Relaxed structures: AlP0.0625Sb0.9375/InAs on GaSb(001)

Each layer is strained to the substrate's lattice, and an alloy is one quasirandom cell.

A superlattice of the two layers (Al24As24In24P2Sb22), relaxed in r2SCAN:
96
Lattice="8.6394 0 0 0 8.6394 0 0 0 36.5665" pbc="T T T"
Al 0.019 4.32 0.744
Al 4.301 4.32 0.744
Al 0.148 0 0.871
Al 4.172 0 0.871
P 2.16 0 2.262
Sb 6.48 0 2.259
Sb 2.16 4.32 2.292
Sb 6.48 4.32 2.262
Al 2.16 2.001 3.671
Al 2.16 6.638 3.671
Al 6.48 2.154 3.799
Al 6.48 6.486 3.799
Sb 0.032 2.135 5.291
Sb 4.288 2.135 5.291
Sb 0.032 6.504 5.291
Sb 4.288 6.504 5.291
Al 0.024 4.32 6.831
Al 4.296 4.32 6.831
Al 0 0 6.867
Al 4.32 0 6.867
Sb 2.16 0 8.408
Sb 6.48 0 8.41
Sb 2.16 4.32 8.406
Sb 6.48 4.32 8.405
Al 2.16 2.16 9.95
Al 2.16 6.479 9.95
Al 6.48 2.139 9.982
Al 6.48 6.501 9.982
Sb 0.023 2.13 11.523
Sb 4.296 2.13 11.523
Sb 0.023 6.509 11.523
Sb 4.296 6.509 11.523
Al 0.008 4.32 13.02
Al 4.312 4.32 13.02
Al 0.152 0 13.139
Al 4.167 0 13.139
P 2.16 0 14.535
Sb 6.48 0 14.537
Sb 2.16 4.32 14.566
Sb 6.48 4.32 14.557
Al 2.16 1.994 15.95
Al 2.16 6.645 15.95
Al 6.48 2.147 16.093
Al 6.48 6.492 16.093
Sb 0.04 2.124 17.555
Sb 4.28 2.124 17.555
Sb 0.04 6.515 17.555
Sb 4.28 6.515 17.555
In 0 0 19.348
In 4.319 0 19.348
In 0.041 4.32 19.28
In 4.279 4.32 19.28
As 6.48 4.32 20.775
As 2.16 0 20.866
As 6.48 0 20.858
As 2.16 4.32 20.852
In 2.16 2.162 22.376
In 6.48 2.178 22.351
In 2.16 6.478 22.376
In 6.48 6.461 22.351
As 4.326 2.166 23.885
As 8.633 2.166 23.885
As 4.326 6.473 23.885
As 8.633 6.473 23.885
In 4.323 0 25.403
In 8.636 0 25.403
In 4.321 4.32 25.412
In 8.638 4.32 25.412
As 2.16 0 26.929
As 6.48 0 26.928
As 2.16 4.32 26.931
As 6.48 4.32 26.93
In 6.48 2.161 28.448
In 6.48 6.479 28.448
In 2.16 2.163 28.456
In 2.16 6.477 28.456
As 4.326 2.166 29.975
As 8.633 2.166 29.975
As 4.326 6.473 29.975
As 8.633 6.473 29.975
In 4.322 0 31.485
In 8.637 0 31.485
In 4.338 4.32 31.511
In 8.621 4.32 31.511
As 2.16 0 32.992
As 6.48 0 33.008
As 2.16 4.32 33.001
As 6.48 4.32 33.084
In 2.16 2.157 34.51
In 2.16 6.482 34.51
In 6.48 2.12 34.578
In 6.48 6.52 34.578
As 0.035 2.128 36.088
As 4.284 2.128 36.088
As 0.035 6.511 36.088
As 4.284 6.511 36.088
